Relaxed point defects in CuAlSe2 (I-42d)

Each is one defect in a periodic cell, named by the atoms that it adds and removes. Nearby atoms may have rearranged, and its site needn't be the most stable one. Unless it was free, the lattice is the bulk crystal's, which may come from another functional.

One Se vacancy (Al12Cu12Se23), relaxed in r2SCAN+rVV10:
47
Lattice="2.7857 -8.3572 -5.5055 2.7857 8.3572 -5.5055 8.3572 -2.7857 5.5055" pbc="T T T"
Al 8.041 0.134 -8.43
Cu 5.531 -2.78 -8.233
Se 4.333 1.423 -7.036
Se 4.138 -4.203 -6.873
Se 6.945 -1.374 -6.877
Cu 2.882 2.755 -5.578
Cu 8.308 -2.843 -5.496
Al 5.548 0.005 -5.504
Cu 8.32 2.784 -5.524
Al 5.592 5.524 -5.52
Al 5.186 -5.755 -5.32
Cu 3.401 -7.823 -5.025
Se 6.805 -4.26 -4.185
Se 12.634 -4.082 -4.175
Se 9.733 -1.4 -4.155
Se 4.139 -1.379 -4.146
Se 6.897 1.407 -4.085
Se 4.18 4.17 -4.11
Cu 3.388 -6.14 -3.242
Cu 8.295 -5.56 -2.782
Al 5.544 -2.794 -2.782
Al 11.18 -2.763 -2.791
Cu 8.348 0.001 -2.753
Cu 2.761 0.001 -2.727
Al 5.491 2.768 -2.665
Se 6.874 -7.002 -1.462
Se 4.125 -4.254 -1.503
Se 9.75 -4.147 -1.434
Se 6.914 -1.4 -1.381
Se 9.779 1.406 -1.39
Se 6.971 4.167 -1.372
Se 9.883 -9.759 -1.271
Se 1.381 -1.338 -1.255
Se 4.041 1.425 -1.269
Al 8.323 -8.348 -0.052
Cu 11.066 -5.586 -0.01
Al 8.352 -2.775 -0.036
Cu 5.508 0.007 0.019
Al 8.423 2.822 -0.001
Se 9.756 -1.384 1.328
Se 9.774 -7.05 1.405
Se 6.986 -4.18 1.365
Se 4.082 -1.357 1.42
Se 6.988 1.426 1.351
Al 8.351 0.008 2.723
Al 8.408 -5.547 2.776
Cu 5.621 -2.731 2.789

One Se vacancy (Al12Cu12Se23, charge -4), loosely relaxed in r2SCAN+rVV10:
47
Lattice="2.7857 -8.3572 -5.5055 2.7857 8.3572 -5.5055 8.3572 -2.7857 5.5055" pbc="T T T"
Cu 5.733 2.17 -8.509
Cu 5.531 -2.753 -8.173
Se 7.008 -1.273 -6.987
Se 4.25 -4.304 -6.836
Se 4.103 1.336 -6.788
Cu 2.805 -2.902 -5.497
Cu 8.251 -2.732 -5.514
Al 5.601 -0.085 -5.542
Cu 2.761 2.838 -5.456
Al 5.334 -6.191 -5.318
Cu 3.268 -7.565 -5.068
Se 6.902 -4.247 -4.234
Se 12.537 -4.155 -4.165
Se 7.002 1.384 -4.197
Se 4.209 -1.444 -4.117
Se 9.798 -1.423 -4.14
Se 4.232 4.221 -4.143
Al 4.919 -7.555 -3.206
Al 5.613 -2.912 -2.796
Cu 8.376 -0.025 -2.77
Al 5.614 2.775 -2.814
Cu 8.254 -5.566 -2.743
Al 11.161 -2.825 -2.746
Cu 2.789 -0.052 -2.724
Se 4.281 1.385 -1.484
Se 6.963 -7.057 -1.387
Se 4.145 -4.231 -1.431
Se 9.758 -4.223 -1.362
Se 6.97 -1.463 -1.387
Se 9.736 1.434 -1.38
Se 6.963 4.192 -1.397
Se 9.806 -9.771 -1.332
Se 1.33 -1.31 -1.253
Cu 5.69 -5.539 -0.063
Al 8.408 -8.297 -0.006
Al 8.373 -2.813 0.002
Al 2.872 -2.717 -0.031
Cu 5.51 -0.092 0.002
Al 8.327 2.805 0.031
Se 7.007 -4.165 1.423
Se 9.717 -1.394 1.391
Se 3.975 -1.238 1.425
Se 6.948 1.366 1.368
Se 9.84 -7.06 1.528
Cu 5.5 -2.625 2.697
Al 8.473 -5.555 2.805
Al 8.344 0.022 2.805
